Relaxed structures from a DFT study of these cases:
- (cyclopentadienyl)tris(dimethylamido)hafnium adsorbed on a full inhibitor layer of butyl(dimethylamino)dimethylsilane (bound by SiMe2(nBu)(NMe2) + H* → SiC6H15* + C2H7N; 2.1 per nm²) on amorphous SiO2 with 4.1 OH per nm²
- the reaction O-H* + HfCp(NMe2)3 → O-Hf(C5H5)(NMe2)2* + HNMe2 (HfCp(NMe2)3 = (cyclopentadienyl)tris(dimethylamido)hafnium) at a full inhibitor layer of butyl(dimethylamino)dimethylsilane (bound by SiMe2(nBu)(NMe2) + H* → SiC6H15* + C2H7N; 2.1 per nm²) on amorphous SiO2 with 4.1 OH per nm²
- the reaction O-[C6H15Si]* + HfCp(NMe2)3 → O-Hf(C5H5)(NMe2)2* + [C6H15Si]NMe2 (HfCp(NMe2)3 = (cyclopentadienyl)tris(dimethylamido)hafnium) at a full inhibitor layer of butyl(dimethylamino)dimethylsilane (bound by SiMe2(nBu)(NMe2) + H* → SiC6H15* + C2H7N; 2.1 per nm²) on amorphous SiO2 with 4.1 OH per nm²
- (cyclopentadienyl)tris(dimethylamido)hafnium adsorbed on a full inhibitor layer of butyl(dimethylamino)dimethylsilane (bound by SiMe2(nBu)(NMe2) + H* → SiC6H15* + C2H7N; 2.1 per nm²), less one molecule per cell, on amorphous SiO2 with 4.1 OH per nm²
- the reaction O-H* + HfCp(NMe2)3 → O-Hf(C5H5)(NMe2)2* + HNMe2 (HfCp(NMe2)3 = (cyclopentadienyl)tris(dimethylamido)hafnium) at a full inhibitor layer of butyl(dimethylamino)dimethylsilane (bound by SiMe2(nBu)(NMe2) + H* → SiC6H15* + C2H7N; 2.1 per nm²), less one molecule per cell, on amorphous SiO2 with 4.1 OH per nm²
- the reaction O-[C6H15Si]* + HfCp(NMe2)3 → O-Hf(C5H5)(NMe2)2* + [C6H15Si]NMe2 (HfCp(NMe2)3 = (cyclopentadienyl)tris(dimethylamido)hafnium) at a full inhibitor layer of butyl(dimethylamino)dimethylsilane (bound by SiMe2(nBu)(NMe2) + H* → SiC6H15* + C2H7N; 2.1 per nm²), less one molecule per cell, on amorphous SiO2 with 4.1 OH per nm²

They can include metastable forms and reference structures, such as a clean host or a free molecule. Learned potentials proposed many of the starting structures, and made any amorphous part.

A slab (C12H40O60Si31), relaxed in r2SCAN+rVV10 with the first 34 atoms held:
143
Lattice="12.0481 0 0 -0.1842 12.0409 0 0 0 30" pbc="T T F"
H 6.495 8.504 6
H 1.397 2.37 6.221
H 5.891 4.253 6.189
H 11.44 11.547 6.235
O 0.269 11.591 6.618
O 0.771 2.226 6.933
O 8.161 3.645 7.092
H 10.633 4.226 7.212
Si 6.606 3.958 7.436
Si 6.571 8.685 7.449
Si 0.771 0.764 7.654
O 7.192 10.182 7.744
H 2.94 4.14 7.884
Si 9.444 3.98 8.027
O 5.941 2.668 8.148
O 7.549 7.546 8.092
O 5.076 8.57 8.086
O 2.237 0.405 8.21
O 6.488 5.182 8.481
O 9.145 0.083 8.704
O 11.695 0.874 8.784
O 9.067 5.368 8.81
O 3.884 10.753 8.875
O 9.703 2.679 8.951
Si 7.654 6.183 8.968
Si 7.948 10.878 9.001
Si 3.326 0.06 9.346
Si 10.2 1.178 9.301
Si 4.285 9.267 9.312
O 8.806 9.659 9.647
O 2.968 8.441 9.835
O 6.863 11.426 10.101
O 5.329 9.28 10.562
O 2.308 11.819 10.685
Si 3.013 4.296 9.333
O 2.993 5.888 9.494
O 4.474 1.163 9.662
Si 5.366 2.515 9.666
O 4.385 3.746 9.992
O 1.801 3.578 10.138
O 7.322 6.453 10.526
Si 2.838 7.032 10.595
O 6.555 2.623 10.783
O 10.339 1.076 10.899
Si 9.193 9.477 11.217
O 1.397 6.826 11.313
O 11.736 3.254 11.549
O 10.67 10.026 11.476
O 4.125 7.042 11.598
Si 1.306 3.316 11.661
O 9.011 7.969 11.741
Si 7.094 11.488 11.706
Si 10.487 2.313 11.93
O 9.066 3.154 11.855
Si 4.965 8.408 11.923
O 7.973 0.852 12.033
Si 7.6 2.415 12.005
Si 7.666 7.087 11.969
Si 2.008 0.299 12.135
O 8.155 10.346 12.109
O 1.976 1.933 12.212
O 0.313 11.842 12.331
O 6.409 7.978 12.51
O 1.695 4.593 12.611
O 5.851 11.354 12.728
Si 1.16 6.131 12.77
Si 11.436 10.61 12.774
O 3.987 9.278 12.865
O 7.964 5.974 13.08
O 0.306 9.373 13.258
O 2.741 11.63 13.267
O 10.771 1.781 13.412
O 11.704 6.123 13.387
O 7.064 2.76 13.489
H 9.333 3.883 13.609
H 3.854 3.431 13.829
O 1.929 7.178 13.766
O 10.371 11.216 13.857
Si 3.366 10.297 13.966
Si 1.144 8.506 14.344
H 7.897 10.211 14.258
Si 5.954 11.307 14.387
Si 10.292 0.669 14.491
O 9.309 4.237 14.508
Si 8.577 5.685 14.555
O 8.757 1.042 14.812
Si 7.371 1.902 14.87
C 3.802 3.152 14.883
Si 11.3 6.53 14.941
O 9.702 6.797 14.95
H 5.52 7.982 14.946
O 2.278 9.515 14.888
O 7.145 10.32 14.852
O 4.556 10.737 14.946
O 6.24 0.756 14.972
H 4.005 2.082 14.96
H 1.653 2.965 14.962
H 4.541 6.517 15.14
H 2.245 4.564 15.345
H 4.612 3.671 15.403
O 0.029 7.917 15.359
C 2.452 3.498 15.491
O 7.433 5.633 15.681
C 5.102 7.287 15.677
O 11.195 0.703 15.829
O 11.76 5.389 15.96
H 7.359 3.789 16.054
O 7.25 2.832 16.169
H 4.401 7.852 16.297
H 10.99 1.379 16.479
Si 6.475 6.569 16.698
H 7.908 8.582 16.679
C 2.37 3.162 16.976
H 2.503 6.311 17.002
H 2.645 2.11 17.117
H 0.25 2.785 17.078
H 5.337 4.553 17.447
C 7.542 7.892 17.442
H 3.123 3.745 17.519
Si 0.349 5.176 17.481
C 0.986 3.422 17.582
C 1.729 6.395 17.77
H 1.365 7.425 17.77
C 5.858 5.362 17.976
H 8.402 7.462 17.959
H 7.784 4.403 18.226
H 6.973 8.48 18.167
H 10.189 4.742 18.517
H 0.974 3.119 18.636
H 5.098 5.848 18.6
H 10.601 6.456 18.595
C 11.007 5.445 18.691
H 2.203 6.205 18.736
C 6.96 4.76 18.854
H 6.041 2.838 19.053
H 7.389 5.537 19.498
C 6.48 3.595 19.711
H 11.34 5.32 19.724
H 8.388 2.589 19.879
H 5.676 3.94 20.371
C 7.603 2.977 20.532
H 7.246 2.15 21.148
H 8.059 3.715 21.196

A slab (C23H63HfN3O60Si31), relaxed in r2SCAN+rVV10 with the first 34 atoms held:
181
Lattice="12.0481 0 0 -0.1842 12.0409 0 0 0 30" pbc="T T F"
H 6.495 8.504 6
H 1.397 2.37 6.221
H 5.891 4.253 6.189
H 11.44 11.547 6.236
O 0.269 11.591 6.618
O 0.771 2.226 6.933
O 8.161 3.645 7.092
H 10.633 4.226 7.212
Si 6.606 3.958 7.436
Si 6.571 8.685 7.449
Si 0.771 0.764 7.654
O 7.192 10.182 7.744
H 2.94 4.14 7.884
Si 9.444 3.98 8.027
O 5.941 2.668 8.148
O 7.549 7.546 8.092
O 5.076 8.57 8.086
O 2.237 0.405 8.21
O 6.488 5.182 8.481
O 9.145 0.083 8.704
O 11.695 0.874 8.784
O 9.067 5.368 8.81
O 3.884 10.753 8.875
O 9.703 2.679 8.951
Si 7.654 6.183 8.968
Si 7.948 10.878 9.001
Si 3.326 0.06 9.346
Si 10.2 1.178 9.301
Si 4.285 9.267 9.312
O 8.806 9.659 9.647
O 2.968 8.441 9.835
O 6.863 11.426 10.101
O 5.329 9.28 10.562
O 2.308 11.819 10.685
Si 3.008 4.295 9.333
O 2.984 5.888 9.49
O 4.475 1.164 9.663
Si 5.363 2.518 9.662
O 4.381 3.747 9.991
O 1.797 3.578 10.139
O 7.335 6.452 10.529
Si 2.831 7.03 10.591
O 6.566 2.641 10.761
O 10.331 1.068 10.903
Si 9.191 9.489 11.222
O 1.385 6.826 11.304
O 10.658 10.063 11.488
O 11.745 3.218 11.561
O 4.122 7.035 11.591
Si 1.312 3.309 11.665
O 9.017 7.978 11.75
Si 7.086 11.492 11.704
O 9.079 3.145 11.865
Si 4.967 8.399 11.915
O 7.954 0.86 12.025
Si 10.493 2.285 11.959
Si 7.603 2.427 11.987
Si 7.674 7.088 11.972
Si 2.021 0.309 12.135
O 8.144 10.35 12.112
O 2.018 1.944 12.219
O 0.311 11.897 12.328
O 6.412 7.975 12.503
O 1.676 4.598 12.608
O 5.837 11.353 12.718
Si 1.135 6.131 12.76
Si 11.43 10.667 12.777
O 3.992 9.263 12.861
O 7.955 5.974 13.091
O 0.34 9.438 13.219
O 2.76 11.614 13.245
O 11.678 6.126 13.383
O 10.768 1.791 13.456
O 7.033 2.786 13.457
H 9.379 3.873 13.607
H 3.914 3.659 13.744
O 1.899 7.186 13.752
O 10.379 11.254 13.88
Si 3.372 10.285 13.957
Si 1.133 8.533 14.302
H 7.906 10.279 14.252
Si 5.937 11.319 14.372
O 9.331 4.228 14.505
Si 10.29 0.706 14.58
Si 8.576 5.661 14.558
O 8.696 1.029 14.758
Si 7.329 1.907 14.82
C 3.912 3.417 14.808
H 5.571 7.764 14.786
O 7.152 10.362 14.848
O 6.18 0.777 14.944
H 4.066 2.34 14.911
Si 11.28 6.572 14.929
O 2.294 9.489 14.879
O 4.56 10.716 14.946
O 9.676 6.795 14.958
H 1.771 3.304 15.061
H 4.493 6.393 15.086
H 4.777 3.91 15.262
H 2.429 4.905 15.275
O -0.028 7.993 15.291
H 1.269 11.69 15.318
C 2.621 3.847 15.488
C 5.098 7.165 15.567
O 7.445 5.553 15.7
H 1.316 1.34 15.772
H 10.138 9.897 15.87
O 10.998 0.824 15.98
H 7.343 3.785 16.024
O 11.798 5.505 16.002
C 1.697 0.375 16.103
O 7.224 2.825 16.134
H 4.435 7.831 16.124
H 2.792 0.441 16.157
H 7.744 8.554 16.532
Si 6.437 6.497 16.664
H 2.612 6.688 16.657
C 10.061 10.016 16.939
H 10.57 3.088 17.013
C 2.662 3.636 16.997
H 8.931 1.482 17.063
H 3.013 2.618 17.205
H 8.078 10.97 17.191
C 7.442 7.887 17.339
H 0.619 3.079 17.399
H 3.416 4.304 17.422
N 0.953 12.034 17.386
Si 0.553 5.541 17.464
C 1.92 6.812 17.49
H 1.555 7.84 17.475
H 5.601 4.394 17.648
H -0.041 9.21 17.643
H 2.166 10.299 17.586
C 8.984 10.593 17.641
C 1.321 3.862 17.705
H 9.136 3.758 17.803
Hf 11.198 0.084 17.923
C 9.929 3.008 17.889
H 8.346 7.554 17.854
C 11.054 9.653 17.879
N 9.365 1.654 17.966
C 5.815 5.395 18.039
H 6.858 8.485 18.045
C 1.886 11.214 18.134
H 2.822 11.754 18.346
H 4.846 5.8 18.36
H 2.495 6.684 18.413
H 11.065 7.059 18.637
H 7.544 2.394 18.742
H 10.512 3.192 18.793
H 1.457 3.729 18.783
H 10.453 5.414 18.752
C 11.361 6.016 18.775
H 7.797 0.654 18.961
C 8.288 1.625 18.966
H 7.711 4.881 18.955
C 9.295 10.562 19.019
H 1.459 10.916 19.095
C 10.578 9.988 19.17
H 1.594 1.54 19.257
C 6.739 5.291 19.255
H 6.954 6.291 19.649
N 11.738 0.839 19.799
H 11.795 5.929 19.775
H 8.66 10.905 19.82
H 8.706 1.809 19.955
H 5.92 3.439 19.98
C 0.955 1.465 20.132
H 11.107 9.851 20.101
C 6.164 4.431 20.375
H 0.811 2.476 20.549
H 5.211 4.865 20.701
H 10.021 0.232 20.878
H 1.487 0.886 20.907
C 10.967 0.748 21.023
H 8.062 3.864 21.254
H 10.739 1.745 21.438
C 7.11 4.305 21.56
H 11.524 0.21 21.808
H 7.329 5.284 21.992
H 6.691 3.678 22.349

A slab (C21H56HfN2O60Si31), relaxed in r2SCAN+rVV10 with the first 34 atoms held:
171
Lattice="12.0481 0 0 -0.1842 12.0409 0 0 0 30" pbc="T T F"
H 6.495 8.504 6
H 1.397 2.37 6.221
H 5.891 4.253 6.189
H 11.44 11.547 6.236
O 0.269 11.591 6.618
O 0.771 2.226 6.933
O 8.161 3.645 7.092
H 10.633 4.226 7.212
Si 6.606 3.958 7.436
Si 6.571 8.685 7.449
Si 0.771 0.764 7.654
O 7.192 10.182 7.744
H 2.94 4.14 7.884
Si 9.444 3.98 8.027
O 5.941 2.668 8.148
O 7.549 7.546 8.092
O 5.076 8.57 8.086
O 2.237 0.405 8.21
O 6.488 5.182 8.481
O 9.145 0.083 8.704
O 11.695 0.874 8.784
O 9.067 5.368 8.81
O 3.884 10.753 8.875
O 9.703 2.679 8.951
Si 7.654 6.183 8.968
Si 7.948 10.878 9.001
Si 3.326 0.06 9.346
Si 10.2 1.178 9.301
Si 4.285 9.267 9.312
O 8.806 9.659 9.647
O 2.968 8.441 9.835
O 6.863 11.426 10.101
O 5.329 9.28 10.562
O 2.308 11.819 10.685
Si 3.018 4.298 9.333
O 3.008 5.891 9.487
O 4.476 1.162 9.662
Si 5.37 2.512 9.668
O 4.387 3.743 9.993
O 1.802 3.594 10.143
O 7.324 6.454 10.527
Si 2.838 7.029 10.591
O 6.562 2.621 10.783
O 10.338 1.075 10.901
Si 9.186 9.476 11.217
O 1.393 6.813 11.299
O 11.738 3.243 11.549
O 10.659 10.04 11.464
O 4.12 7.043 11.6
Si 1.306 3.319 11.663
O 9.011 7.967 11.747
Si 7.09 11.49 11.705
Si 10.495 2.3 11.948
O 9.075 3.145 11.869
Si 4.963 8.408 11.919
O 7.978 0.847 12.032
Si 7.606 2.41 12.008
Si 7.663 7.085 11.972
Si 2.007 0.31 12.129
O 8.138 10.335 12.11
O 1.993 1.942 12.208
O 0.304 11.874 12.31
O 6.408 7.984 12.506
O 1.682 4.593 12.623
O 5.84 11.367 12.721
Si 1.142 6.128 12.759
Si 11.428 10.64 12.752
O 3.986 9.286 12.854
O 7.938 5.972 13.089
O 0.327 9.41 13.21
O 2.728 11.634 13.269
O 10.792 1.787 13.435
O 11.68 6.134 13.367
O 7.062 2.748 13.491
H 9.352 3.891 13.616
O 1.907 7.182 13.751
O 10.367 11.231 13.84
H 3.769 3.189 13.915
Si 3.362 10.3 13.954
H 7.844 10.164 14.173
Si 1.131 8.522 14.301
Si 5.947 11.309 14.377
Si 10.325 0.683 14.535
O 9.307 4.245 14.514
Si 8.56 5.683 14.562
H 5.425 7.693 14.745
O 8.766 1.036 14.811
O 7.143 10.314 14.818
Si 7.382 1.894 14.871
Si 11.274 6.561 14.915
O 9.674 6.815 14.934
O 2.275 9.507 14.868
O 4.547 10.741 14.942
O 6.25 0.745 14.987
C 3.752 3.073 15
H 4.439 6.251 15.042
H 3.955 2.024 15.229
H 1.604 2.911 15.193
H 2.209 4.547 15.301
O -0.016 7.972 15.3
H 4.583 3.656 15.408
C 4.986 7.066 15.524
C 2.425 3.515 15.6
O 7.433 5.607 15.703
O 11.174 0.739 15.881
H 10.079 9.736 15.889
O 11.769 5.464 15.962
H 7.402 3.772 16.075
H 4.27 7.685 16.071
H 1.893 0.083 16.174
O 7.233 2.822 16.169
Si 6.347 6.482 16.643
H 7.521 8.638 16.594
H 2.532 6.461 16.867
C 10.023 9.981 16.938
C 2.418 3.414 17.121
H 2.387 10.744 17.065
H 8.147 11.171 17.073
C 2.072 11.793 17.151
H 3.154 0.339 17.387
H 2.742 2.409 17.409
H 0.31 2.984 17.412
C 7.244 7.926 17.372
H 3.173 4.097 17.524
H 5.518 4.34 17.503
Si 0.38 5.414 17.492
H 1.458 7.684 17.546
H 8.957 1.639 17.633
C 1.778 6.645 17.636
C 9.005 10.742 17.569
Hf 11.3 0.072 17.757
C 1.058 3.705 17.762
H 11.851 9.018 17.755
H 8.155 7.631 17.899
C 10.951 9.589 17.925
C 5.772 5.301 17.965
H 6.606 8.458 18.083
N 1.048 11.96 18.166
H 4.836 5.683 18.393
H 9.245 3.139 18.487
H 10.635 6.819 18.458
C 9.297 2.046 18.589
H 7.781 4.854 18.645
H 10.245 5.104 18.612
H 2.268 6.528 18.607
C 11.055 5.834 18.68
H 1.125 3.547 18.845
N 10.637 1.606 18.902
C 9.303 10.811 18.946
C 6.8 5.083 19.079
C 10.513 10.111 19.168
H 8.564 1.751 19.357
H 6.387 3.021 19.484
H 1.89 10.51 19.465
C 1.545 11.557 19.464
H 6.937 6.015 19.64
H 11.405 5.848 19.715
H 8.725 11.33 19.696
H 2.58 0.142 19.771
C 6.423 3.963 20.042
H 11.012 9.989 20.118
C 11.093 2.099 20.177
H 11.061 3.198 20.212
H 0.776 11.656 20.234
H 0.076 1.795 20.364
H 5.406 4.137 20.414
H 8.416 3.726 20.862
H 10.468 1.734 21.009
C 7.389 3.849 21.214
H 7.36 4.75 21.831
H 7.153 2.997 21.854

A slab (C12H40O60Si31), relaxed in r2SCAN+rVV10 with the first 34 atoms held:
143
Lattice="12.0481 0 0 -0.1842 12.0409 0 0 0 30" pbc="T T F"
H 6.495 8.504 6
H 1.397 2.37 6.221
H 5.891 4.253 6.189
H 11.44 11.547 6.236
O 0.269 11.591 6.618
O 0.771 2.226 6.933
O 8.161 3.645 7.092
H 10.633 4.226 7.212
Si 6.606 3.958 7.436
Si 6.571 8.685 7.449
Si 0.771 0.764 7.654
O 7.192 10.182 7.744
H 2.94 4.14 7.884
Si 9.444 3.98 8.027
O 5.941 2.668 8.148
O 7.549 7.546 8.092
O 5.076 8.57 8.086
O 2.237 0.405 8.21
O 6.488 5.182 8.481
O 9.145 0.083 8.704
O 11.695 0.874 8.784
O 9.067 5.368 8.81
O 3.884 10.753 8.875
O 9.703 2.679 8.951
Si 7.654 6.183 8.968
Si 7.948 10.878 9.001
Si 3.326 0.06 9.346
Si 10.2 1.178 9.301
Si 4.285 9.267 9.312
O 8.806 9.659 9.647
O 2.968 8.441 9.835
O 6.863 11.426 10.101
O 5.329 9.28 10.562
O 2.308 11.819 10.685
Si 3.013 4.293 9.334
O 2.992 5.886 9.491
O 4.475 1.164 9.663
Si 5.367 2.515 9.667
O 4.387 3.747 9.991
O 1.805 3.572 10.144
O 7.315 6.457 10.523
Si 2.839 7.03 10.59
O 6.556 2.629 10.785
O 10.342 1.072 10.899
Si 9.192 9.474 11.216
O 1.397 6.828 11.304
O 10.677 10.009 11.467
O 11.744 3.243 11.566
O 4.127 7.042 11.591
Si 1.314 3.311 11.67
O 9.006 7.966 11.74
Si 7.094 11.488 11.706
Si 10.492 2.303 11.937
O 9.076 3.15 11.854
Si 4.966 8.408 11.923
O 7.972 0.854 12.029
Si 7.606 2.418 12.004
Si 7.662 7.084 11.967
Si 2.007 0.292 12.137
O 8.157 10.348 12.106
O 1.983 1.927 12.224
O 0.311 11.834 12.331
O 6.404 7.969 12.518
O 1.701 4.597 12.61
O 5.849 11.358 12.727
Si 1.158 6.135 12.76
Si 11.438 10.594 12.767
O 3.992 9.268 12.876
O 7.954 5.957 13.065
O 0.308 9.364 13.263
O 2.736 11.618 13.268
O 10.767 1.762 13.42
O 11.699 6.133 13.366
O 7.082 2.768 13.493
H 9.329 3.874 13.597
H 4.927 5.576 13.763
O 1.932 7.173 13.761
O 10.357 11.189 13.839
Si 3.365 10.29 13.972
H 7.929 10.28 14.319
Si 1.141 8.493 14.35
Si 5.946 11.33 14.387
Si 10.285 0.635 14.484
O 9.329 4.236 14.493
Si 8.567 5.674 14.543
H 4.852 4.068 14.686
O 8.745 1 14.788
C 4.729 5.152 14.751
Si 7.381 1.891 14.866
H 1.83 3.884 14.92
Si 11.282 6.519 14.927
O 9.685 6.791 14.934
O 2.279 9.502 14.894
O 7.148 10.372 14.873
O 4.553 10.747 14.945
O 6.204 0.791 14.956
H 3.681 5.358 14.985
H 0.828 2.479 15.149
H 5.842 8.21 15.22
O 0.031 7.89 15.36
H 3.263 2 15.496
C 1.466 3.19 15.686
O 7.422 5.599 15.662
O 11.185 0.639 15.821
O 11.7 5.366 15.932
H 7.553 3.731 16.109
Si 5.818 5.895 16.063
O 7.306 2.799 16.183
C 5.571 7.727 16.161
C 2.672 2.464 16.295
H 4.522 7.963 16.365
H 11.074 1.354 16.453
H 3.338 3.196 16.767
Si 0.435 4.237 16.844
H 1.656 0.652 16.852
H 6.177 8.191 16.941
H 10.302 3.08 17.032
H 4.13 0.231 17.089
C 2.316 1.392 17.318
H 2.267 5.748 17.495
H 5.45 3.984 17.551
C 11.107 3.332 17.731
C 5.568 5.061 17.714
C 3.553 0.708 17.884
C 1.533 5.147 18.04
H 1.741 1.841 18.138
H 4.614 5.412 18.129
H 11.437 2.431 18.254
H 7.64 4.944 18.321
H 4.208 1.434 18.375
H 10.656 3.987 18.482
H 3.107 11.984 18.616
H 2.085 4.464 18.691
C 6.687 5.297 18.732
H 0.954 5.824 18.671
H 6.818 6.371 18.911
H 6.298 3.524 19.872
C 6.438 4.594 20.062
H 5.495 4.955 20.486
H 8.509 4.409 20.666
C 7.568 4.799 21.06
H 7.714 5.859 21.275
H 7.368 4.291 22.005

A slab (C12H40O60Si31), relaxed in r2SCAN+rVV10 with the first 34 atoms held:
143
Lattice="12.0481 0 0 -0.1842 12.0409 0 0 0 30" pbc="T T F"
H 6.495 8.504 6
H 1.397 2.37 6.221
H 5.891 4.253 6.189
H 11.44 11.547 6.236
O 0.269 11.591 6.618
O 0.771 2.226 6.933
O 8.161 3.645 7.092
H 10.633 4.226 7.212
Si 6.606 3.958 7.436
Si 6.571 8.685 7.449
Si 0.771 0.764 7.654
O 7.192 10.182 7.744
H 2.94 4.14 7.884
Si 9.444 3.98 8.027
O 5.941 2.668 8.148
O 7.549 7.546 8.092
O 5.076 8.57 8.086
O 2.237 0.405 8.21
O 6.488 5.182 8.481
O 9.145 0.083 8.704
O 11.695 0.874 8.784
O 9.067 5.368 8.81
O 3.884 10.753 8.875
O 9.703 2.679 8.951
Si 7.654 6.183 8.968
Si 7.948 10.878 9.001
Si 3.326 0.06 9.346
Si 10.2 1.178 9.301
Si 4.285 9.267 9.312
O 8.806 9.659 9.647
O 2.968 8.441 9.835
O 6.863 11.426 10.101
O 5.329 9.28 10.562
O 2.308 11.819 10.685
Si 3.016 4.294 9.334
O 3.003 5.888 9.484
O 4.475 1.163 9.662
Si 5.368 2.514 9.665
O 4.39 3.747 9.991
O 1.81 3.578 10.15
O 7.316 6.453 10.524
Si 2.843 7.028 10.587
O 6.561 2.627 10.777
O 10.342 1.074 10.899
Si 9.19 9.474 11.218
O 1.4 6.817 11.298
O 10.671 10.009 11.484
O 11.746 3.246 11.561
O 4.128 7.041 11.592
Si 1.316 3.311 11.673
O 9.005 7.964 11.74
Si 7.092 11.49 11.706
O 9.075 3.153 11.85
Si 10.493 2.308 11.933
Si 4.965 8.409 11.923
O 7.971 0.855 12.033
Si 7.606 2.42 11.998
Si 7.659 7.084 11.967
Si 2.004 0.288 12.138
O 8.152 10.347 12.106
O 1.979 1.923 12.225
O 0.31 11.827 12.334
O 6.405 7.975 12.514
O 1.702 4.591 12.623
O 5.843 11.361 12.721
Si 1.162 6.131 12.757
Si 11.429 10.598 12.785
O 3.993 9.267 12.88
O 7.939 5.962 13.074
O 0.288 9.364 13.295
O 2.733 11.61 13.266
O 10.769 1.774 13.418
O 11.7 6.138 13.353
O 7.075 2.782 13.481
H 9.316 3.883 13.594
H 5.039 5.35 13.838
O 1.935 7.174 13.753
O 10.353 11.209 13.854
Si 3.365 10.288 13.976
H 7.913 10.272 14.285
Si 1.142 8.485 14.359
Si 5.943 11.34 14.38
Si 10.281 0.659 14.492
O 9.306 4.236 14.494
Si 8.563 5.683 14.548
O 8.742 1.036 14.793
O 6.199 0.804 14.94
Si 7.37 1.912 14.857
H 0.733 2.839 14.942
C 4.743 5.107 14.862
Si 11.283 6.505 14.917
O 9.69 6.799 14.919
O 2.283 9.495 14.897
O 7.157 10.399 14.867
O 4.552 10.758 14.945
H 4.757 4.019 14.967
H 3.713 5.451 14.988
H 5.747 8.168 15.035
H 2.155 3.822 15.157
O 0.051 7.856 15.376
H 2.788 1.504 15.474
C 1.45 3.181 15.7
O 7.44 5.624 15.69
O 11.175 0.678 15.832
O 11.661 5.317 15.898
C 5.59 7.785 16.043
H 7.536 3.747 16.108
Si 5.844 5.954 16.101
O 7.263 2.821 16.173
C 2.205 1.976 16.276
H 4.571 8.045 16.344
H 11.056 1.4 16.455
H 1.494 1.214 16.611
H 6.279 8.326 16.695
Si 0.494 4.3 16.854
H 4.66 0.829 17.01
H 3.781 3.166 17.127
H 10.428 3.09 17.258
H 2.258 5.969 17.286
C 3.15 2.321 17.421
C 4.023 1.146 17.837
H 5.82 4.199 17.806
C 5.638 5.28 17.826
C 11.294 3.355 17.875
C 1.551 5.414 17.91
H 3.412 0.29 18.135
H 4.587 5.399 18.118
H 11.712 2.449 18.323
H 2.566 2.663 18.284
H 0.916 6.15 18.412
H 7.588 5.883 18.55
H 4.671 1.408 18.676
H 10.907 3.967 18.692
H 2.122 4.881 18.671
C 6.541 5.939 18.872
H 6.306 7.007 18.947
H 6.674 4.244 20.181
C 6.415 5.306 20.254
H 5.366 5.343 20.568
H 8.344 5.941 21.013
C 7.291 5.985 21.298
H 7.024 7.039 21.406
H 7.192 5.515 22.278
